Relaxed structures: P42/mnm MoO2(100) on Fd-3m ZrW2(110)

6 cells of MoO2(100) on 2 of ZrW2(110), with [001] along [1-10]; the film is strained by +3.2% and −0.6% in the plane and −2.5% along its normal. The learned potential PET-MAD placed the film on the substrate, for up to three pairs of terminations. DFT then relaxed up to 6 Å on each side of the interface, with the rest of the substrate held and the rest of the film rigid, and the same atoms of each slab alone.

The interface (30 Mo, 60 O, 40 W and 20 Zr atoms), relaxed in r2SCAN+rVV10:
150
Lattice="5.3788 0 0 0 15.2136 0 0 0 38.4" pbc="T T F"
W 2.695 2.955 6.672
W 0.006 6.556 6.668
W 2.695 10.562 6.672
W 0.006 14.163 6.668
W 1.348 0.947 7.724
W 4.037 0.947 7.726
W 1.348 8.553 7.724
W 4.037 8.553 7.726
Zr 0.004 3.793 7.847
Zr 2.695 5.71 7.848
Zr 0.004 11.4 7.847
Zr 2.695 13.317 7.848
W 2.692 2.862 9.132
W 0.004 6.644 9.133
W 2.692 10.469 9.132
W 0.004 14.251 9.133
Zr 0 1.9 10.449
Zr 2.689 7.605 10.448
Zr 0 9.506 10.449
Zr 2.689 15.212 10.448
W 1.347 4.753 10.489
W 4.036 4.753 10.489
W 1.347 12.36 10.489
W 4.036 12.36 10.489
W 2.689 2.853 11.827
W 0 6.656 11.827
W 2.689 10.459 11.827
W 0 14.263 11.827
W 1.345 0.951 13.172
W 4.034 0.951 13.172
Zr 0 3.803 13.172
Zr 2.689 5.705 13.172
W 1.345 8.558 13.172
W 4.034 8.558 13.172
Zr 0 11.41 13.172
Zr 2.689 13.312 13.172
W 2.685 2.859 14.513
W 5.373 6.669 14.544
W 2.691 10.448 14.515
W 0.004 14.254 14.497
Zr 2.688 15.201 15.842
Zr 5.368 1.886 15.861
W 1.304 4.755 15.895
W 4.025 4.766 15.892
Zr 2.669 7.645 15.867
Zr 0.004 9.491 15.875
W 1.371 12.35 15.873
W 4.035 12.359 15.867
W 2.678 2.859 17.144
W 0.015 14.272 17.148
W 5.354 6.761 17.232
W 2.717 10.403 17.228
W 1.376 0.914 18.418
W 4.012 0.915 18.446
Zr 2.589 5.77 18.362
Zr 0.046 11.44 18.385
Zr 5.268 3.687 18.645
W 1.286 8.611 18.602
Zr 2.711 13.269 18.598
W 4.064 8.721 18.703
O 4.137 5.211 19.744
O 2.699 7.537 19.696
O 1.354 2.43 19.86
O 1.494 12.108 19.916
O 4.107 12.33 19.891
O 4.166 2.256 19.984
Mo 2.976 10.702 20.422
Mo 2.659 1.074 20.91
Mo 0.239 1.085 20.977
Mo 0.216 6.035 20.97
Mo 0.018 11.069 21.011
Mo 2.886 6.104 21.128
O 1.496 9.977 21.753
O 4.143 9.856 21.86
O 4.186 15.208 21.895
O 1.45 15.091 21.956
O 1.576 5.078 22.088
O 0.213 7.516 22.148
O 2.846 2.485 22.231
O 4.24 5.085 22.171
O 0.11 12.51 22.243
O 0.183 2.621 22.294
O 2.857 7.612 22.341
O 2.834 12.782 22.359
Mo 1.403 8.626 23.314
Mo 4.338 8.58 23.341
Mo 1.38 13.649 23.333
Mo 4.268 13.708 23.291
Mo 1.628 3.515 23.405
Mo 4.08 3.526 23.369
O 0.178 4.526 24.435
O 2.857 9.634 24.362
O 0.171 9.744 24.4
O 2.833 14.727 24.367
O 0.145 14.793 24.435
O 2.859 4.616 24.509
O 1.478 7.148 24.641
O 4.226 7.125 24.649
O 1.535 2.059 24.665
O 4.178 2.057 24.656
O 1.486 12.22 24.671
O 4.206 12.233 24.669
Mo 0.163 1.004 25.726
Mo 2.852 1.004 25.726
Mo 0.163 6.075 25.726
Mo 2.852 6.075 25.726
Mo 0.163 11.146 25.726
Mo 2.852 11.146 25.726
O 1.507 5.026 26.853
O 4.196 5.026 26.853
O 1.507 10.097 26.853
O 4.196 10.097 26.853
O 1.507 15.168 26.853
O 4.196 15.168 26.853
O 0.163 2.482 27.045
O 2.852 2.482 27.045
O 0.163 7.554 27.045
O 2.852 7.554 27.045
O 0.163 12.625 27.045
O 2.852 12.625 27.045
Mo 1.506 3.557 28.08
Mo 4.196 3.557 28.08
Mo 1.506 8.629 28.08
Mo 4.196 8.629 28.08
Mo 1.506 13.7 28.08
Mo 4.196 13.7 28.08
O 0.164 4.58 29.294
O 2.853 4.58 29.294
O 0.164 9.651 29.294
O 2.853 9.651 29.294
O 0.164 14.722 29.294
O 2.853 14.722 29.294
O 1.504 2.119 29.543
O 4.194 2.119 29.543
O 1.504 7.19 29.543
O 4.194 7.19 29.543
O 1.504 12.261 29.543
O 4.194 12.261 29.543
Mo 0.162 0.969 30.438
Mo 2.851 0.969 30.438
Mo 0.162 6.04 30.438
Mo 2.851 6.04 30.438
Mo 0.162 11.112 30.438
Mo 2.851 11.112 30.438
O 1.504 0.869 31.792
O 4.194 0.869 31.792
O 1.504 5.94 31.792
O 4.194 5.94 31.792
O 1.504 11.012 31.792
O 4.194 11.012 31.792

The strained slab of P42/mnm MoO2(100) alone (30 Mo and 60 O atoms), relaxed in r2SCAN+rVV10:
90
Lattice="5.3788 0 0 0 15.2136 0 0 0 25.6" pbc="T T F"
O 1.455 1.197 6.776
O 4.188 1.207 6.782
O 1.498 6.277 6.782
O 4.146 6.267 6.775
O 1.509 11.347 6.78
O 4.134 11.337 6.773
Mo 2.822 0.95 8.112
Mo 0.133 6.022 8.113
Mo 0.132 11.115 8.09
Mo 0.134 1.04 8.158
Mo 2.823 6.109 8.156
Mo 2.822 11.16 8.175
O 1.514 4.843 8.914
O 4.131 4.842 8.918
O 1.467 9.916 8.914
O 4.176 9.915 8.918
O 1.441 14.985 8.918
O 4.203 14.986 8.914
O 2.822 2.373 9.263
O 0.133 2.508 9.33
O 0.133 7.456 9.252
O 2.824 7.569 9.338
O 0.133 12.525 9.261
O 2.822 12.64 9.33
Mo 1.608 3.487 10.457
Mo 4.036 3.487 10.457
Mo 1.35 8.558 10.456
Mo 4.296 8.559 10.457
Mo 1.348 13.629 10.457
Mo 4.296 13.63 10.457
O 0.133 4.534 11.425
O 2.822 9.611 11.428
O 2.822 14.678 11.425
O 2.822 4.626 11.521
O 0.134 9.693 11.52
O 0.133 14.771 11.519
O 1.501 2.049 11.733
O 4.145 2.048 11.733
O 1.454 7.119 11.731
O 4.192 7.117 11.73
O 1.464 12.191 11.733
O 4.182 12.192 11.733
Mo 0.134 0.979 12.822
Mo 2.823 0.979 12.822
Mo 0.134 6.051 12.822
Mo 2.823 6.051 12.822
Mo 0.134 11.122 12.822
Mo 2.823 11.122 12.822
O 1.478 5.001 13.949
O 4.167 5.001 13.949
O 1.478 10.072 13.949
O 4.167 10.072 13.949
O 1.478 15.144 13.949
O 4.167 15.144 13.949
O 0.134 2.458 14.141
O 2.823 2.458 14.141
O 0.134 7.529 14.141
O 2.823 7.529 14.141
O 0.134 12.6 14.141
O 2.823 12.6 14.141
Mo 1.477 3.533 15.176
Mo 4.166 3.533 15.176
Mo 1.477 8.604 15.176
Mo 4.166 8.604 15.176
Mo 1.477 13.675 15.176
Mo 4.166 13.675 15.176
O 0.134 4.555 16.39
O 2.824 4.555 16.39
O 0.134 9.627 16.39
O 2.824 9.627 16.39
O 0.134 14.698 16.39
O 2.824 14.698 16.39
O 1.475 2.094 16.639
O 4.164 2.094 16.639
O 1.475 7.165 16.639
O 4.164 7.165 16.639
O 1.475 12.237 16.639
O 4.164 12.237 16.639
Mo 0.132 0.945 17.535
Mo 2.822 0.945 17.535
Mo 0.132 6.016 17.535
Mo 2.822 6.016 17.535
Mo 0.132 11.087 17.535
Mo 2.822 11.087 17.535
O 1.475 0.845 18.888
O 4.164 0.845 18.888
O 1.475 5.916 18.888
O 4.164 5.916 18.888
O 1.475 10.987 18.888
O 4.164 10.987 18.888

The interface (30 Mo, 60 O, 40 W and 20 Zr atoms), relaxed in r2SCAN+rVV10:
150
Lattice="5.3788 0 0 0 15.2136 0 0 0 38.4" pbc="T T F"
W 2.69 2.827 6.579
W 2.69 10.434 6.579
W 1.328 0.921 7.655
W 4.058 0.925 7.659
Zr 2.692 5.623 7.743
W 1.328 8.528 7.655
W 4.058 8.532 7.659
Zr 2.692 13.23 7.743
Zr 0.005 3.715 7.755
Zr 0.005 11.322 7.755
W 0.006 6.653 8.873
W 0.006 14.26 8.873
W 2.693 2.855 9.036
W 2.693 10.462 9.036
Zr 0.002 1.87 10.309
W 1.336 4.777 10.315
W 4.048 4.777 10.316
Zr 2.69 7.596 10.285
Zr 0.002 9.477 10.309
W 1.336 12.383 10.315
W 4.048 12.384 10.316
Zr 2.69 15.203 10.285
W 2.691 2.858 11.682
W 0.001 6.663 11.67
W 2.691 10.464 11.682
W 0.001 14.27 11.67
W 1.345 0.951 13.005
W 4.034 0.951 13.005
Zr 0 3.803 13.005
Zr 2.689 5.705 13.005
W 1.345 8.558 13.005
W 4.034 8.558 13.005
Zr 0 11.41 13.005
Zr 2.689 13.312 13.005
W 2.69 10.458 14.325
W 5.378 14.269 14.325
W 2.687 2.859 14.366
W 0 6.654 14.385
Zr 2.68 0.022 15.693
Zr 5.373 1.89 15.727
W 1.332 4.743 15.75
Zr 2.694 7.608 15.75
Zr 0.003 9.477 15.691
W 1.359 12.376 15.663
W 4.024 12.377 15.666
W 4.04 4.737 15.761
W 2.704 10.406 16.956
W 5.373 14.299 16.977
W 2.685 2.86 17.079
W 5.377 6.644 17.084
Zr 0.011 11.477 18.157
W 1.353 0.883 18.345
Zr 2.686 5.735 18.314
W 3.988 0.854 18.403
Zr 2.703 13.344 18.374
Zr 0.013 3.593 18.477
W 1.304 8.608 18.47
W 4.087 8.562 18.526
W 2.701 10.709 19.578
O 1.342 12.193 19.67
O 4.058 12.191 19.669
O 1.412 7.113 19.801
O 3.996 6.98 19.853
O 1.237 2.163 20.007
O 4.046 2.119 20.051
W 2.64 3.58 20.395
Mo 0.174 5.622 20.489
Mo 0.016 10.708 20.785
Mo 2.579 0.622 20.896
Mo 0.079 0.656 20.919
Mo 2.566 5.991 20.996
O 4 4.548 21.648
O 1.34 4.474 21.744
O 4.275 9.468 21.949
O 1.312 14.628 21.852
O 4.035 14.756 21.857
O 1.137 9.487 21.968
Mo 2.712 10.458 22.042
O 2.664 2.276 22.195
O 5.356 12.123 22.242
O 5.371 1.995 22.314
O 0.005 6.972 22.348
O 2.68 12.306 22.424
O 2.709 7.218 22.515
Mo 4.16 13.329 23.343
Mo 1.189 3.131 23.426
Mo 4.162 3.15 23.392
Mo 1.188 8.132 23.445
Mo 4.194 8.137 23.441
Mo 1.18 13.295 23.366
O 2.677 4.236 24.339
O 2.685 9.317 24.402
O 2.673 14.359 24.361
O 5.364 14.453 24.449
O 5.361 4.303 24.464
O 0 9.3 24.531
O 1.319 1.732 24.719
O 4.033 1.74 24.703
O 1.307 11.852 24.717
O 4.046 11.853 24.709
O 1.323 6.776 24.783
O 4.038 6.779 24.785
Mo 2.677 0.625 25.789
Mo 5.367 0.625 25.789
Mo 2.677 5.696 25.789
Mo 5.367 5.696 25.789
Mo 2.677 10.767 25.789
Mo 5.367 10.767 25.789
O 1.332 4.647 26.916
O 4.021 4.647 26.916
O 1.332 9.718 26.916
O 4.021 9.718 26.916
O 1.332 14.789 26.916
O 4.021 14.789 26.916
O 2.677 2.103 27.108
O 5.367 2.103 27.108
O 2.677 7.175 27.108
O 5.367 7.175 27.108
O 2.677 12.246 27.108
O 5.367 12.246 27.108
Mo 1.331 3.178 28.143
Mo 4.021 3.178 28.143
Mo 1.331 8.25 28.143
Mo 4.021 8.25 28.143
Mo 1.331 13.321 28.143
Mo 4.021 13.321 28.143
O 2.678 4.201 29.357
O 5.368 4.201 29.357
O 2.678 9.272 29.357
O 5.368 9.272 29.357
O 2.678 14.343 29.357
O 5.368 14.343 29.357
O 1.329 1.74 29.606
O 4.019 1.74 29.606
O 1.329 6.811 29.606
O 4.019 6.811 29.606
O 1.329 11.882 29.606
O 4.019 11.882 29.606
Mo 2.676 0.59 30.502
Mo 5.365 0.59 30.502
Mo 2.676 5.661 30.502
Mo 5.365 5.661 30.502
Mo 2.676 10.733 30.502
Mo 5.365 10.733 30.502
O 1.329 0.49 31.855
O 4.019 0.49 31.855
O 1.329 5.561 31.855
O 4.019 5.561 31.855
O 1.329 10.633 31.855
O 4.019 10.633 31.855

The interface (30 Mo, 60 O, 40 W and 20 Zr atoms), relaxed in r2SCAN+rVV10:
150
Lattice="5.3788 0 0 0 15.2136 0 0 0 38.4" pbc="T T F"
Zr 0.004 1.954 7.03
W 1.351 4.753 6.984
W 4.04 4.754 6.984
Zr 2.691 7.557 7.03
Zr 0.004 9.561 7.03
W 1.351 12.36 6.984
W 4.04 12.36 6.984
Zr 2.691 15.164 7.03
W 2.697 2.848 8.13
W 0.004 6.658 8.126
W 2.697 10.455 8.13
W 0.004 14.265 8.126
W 1.346 0.949 9.507
W 4.037 0.951 9.507
Zr 0.002 3.826 9.529
Zr 2.69 5.677 9.528
W 1.346 8.556 9.507
W 4.037 8.557 9.507
Zr 0.002 11.433 9.529
Zr 2.69 13.284 9.528
W 2.691 2.849 10.893
W 0.002 6.658 10.893
W 2.691 10.456 10.893
W 0.002 14.265 10.893
Zr 2.689 0 12.223
Zr 0 1.902 12.223
W 1.345 4.754 12.223
W 4.034 4.754 12.223
Zr 2.689 7.607 12.223
Zr 0 9.509 12.223
W 1.345 12.361 12.223
W 4.034 12.361 12.223
W 2.689 2.853 13.568
W 0 6.656 13.568
W 2.689 10.459 13.568
W 0 14.263 13.568
W 1.343 0.965 14.891
W 4.03 0.961 14.887
Zr 5.369 3.846 14.945
Zr 0.007 11.38 14.915
Zr 2.693 13.275 14.862
Zr 2.674 5.72 14.978
W 1.337 8.546 14.982
W 4.039 8.544 14.982
W 0.012 14.249 16.144
W 2.669 2.881 16.245
W 2.701 10.478 16.255
W 5.353 6.639 16.414
Zr 5.352 1.931 17.511
W 4.088 12.437 17.513
Zr 2.685 15.07 17.459
Zr 2.646 7.615 17.626
W 1.339 12.402 17.561
Zr 0.007 9.58 17.743
W 4.021 4.648 17.755
W 1.322 4.724 17.783
W 2.636 2.287 18.745
W 5.37 14.481 18.845
O 1.29 0.843 18.942
O 4.045 0.859 18.921
W 2.82 10.858 19.09
W 5.01 6.777 19.246
O 1.77 8.987 19.153
O 1.351 5.339 19.712
O 4.612 10.064 19.677
O 4.171 5.075 19.793
Mo 2.743 13.164 19.93
Mo 3.482 8.405 20.27
Mo 2.661 3.915 20.515
Mo 0.242 3.771 20.589
Mo 0.604 8.808 20.805
Mo 0.085 13.748 21.153
O 4.217 2.679 21.449
O 4.754 7.344 21.393
O 4.032 12.587 21.448
O 1.997 7.578 21.455
O 1.534 12.606 21.492
O 1.53 2.601 21.567
O 2.842 10.212 21.692
O 2.945 0.12 21.777
O 0.238 0.207 21.926
O 3.047 4.996 22.098
O 0.349 5.081 22.079
O 0.168 10.172 22.079
Mo 1.746 1.171 22.942
Mo 4.117 1.201 22.917
Mo 1.817 6.208 23.016
Mo 1.685 11.223 23.014
Mo 4.064 11.23 22.974
Mo 4.268 6.152 23.074
O 0.233 2.234 23.974
O 0.348 7.297 23.972
O 0.208 12.331 23.959
O 2.934 2.313 24.054
O 3.04 7.361 24.073
O 2.894 12.389 24.082
O 1.62 9.822 24.314
O 4.252 9.833 24.303
O 1.618 14.923 24.289
O 4.264 14.931 24.28
O 1.639 4.821 24.377
O 4.302 4.815 24.399
Mo 0.26 3.692 25.373
Mo 2.949 3.692 25.373
Mo 0.26 8.763 25.373
Mo 2.949 8.763 25.373
Mo 0.26 13.834 25.373
Mo 2.949 13.834 25.373
O 1.604 2.643 26.5
O 4.293 2.643 26.5
O 1.604 7.714 26.5
O 4.293 7.714 26.5
O 1.604 12.785 26.5
O 4.293 12.785 26.5
O 0.259 0.099 26.692
O 2.949 0.099 26.692
O 0.259 5.171 26.692
O 2.949 5.171 26.692
O 0.259 10.242 26.692
O 2.949 10.242 26.692
Mo 1.603 1.175 27.727
Mo 4.292 1.175 27.727
Mo 1.603 6.246 27.727
Mo 4.292 6.246 27.727
Mo 1.603 11.317 27.727
Mo 4.292 11.317 27.727
O 0.26 2.197 28.941
O 2.95 2.197 28.941
O 0.26 7.268 28.941
O 2.95 7.268 28.941
O 0.26 12.339 28.941
O 2.95 12.339 28.941
O 1.601 4.807 29.19
O 4.29 4.807 29.19
O 1.601 9.878 29.19
O 4.29 9.878 29.19
O 1.601 14.949 29.19
O 4.29 14.949 29.19
Mo 0.258 3.658 30.086
Mo 2.948 3.658 30.086
Mo 0.258 8.729 30.086
Mo 2.948 8.729 30.086
Mo 0.258 13.8 30.086
Mo 2.948 13.8 30.086
O 1.601 3.558 31.439
O 4.29 3.558 31.439
O 1.601 8.629 31.439
O 4.29 8.629 31.439
O 1.601 13.7 31.439
O 4.29 13.7 31.439
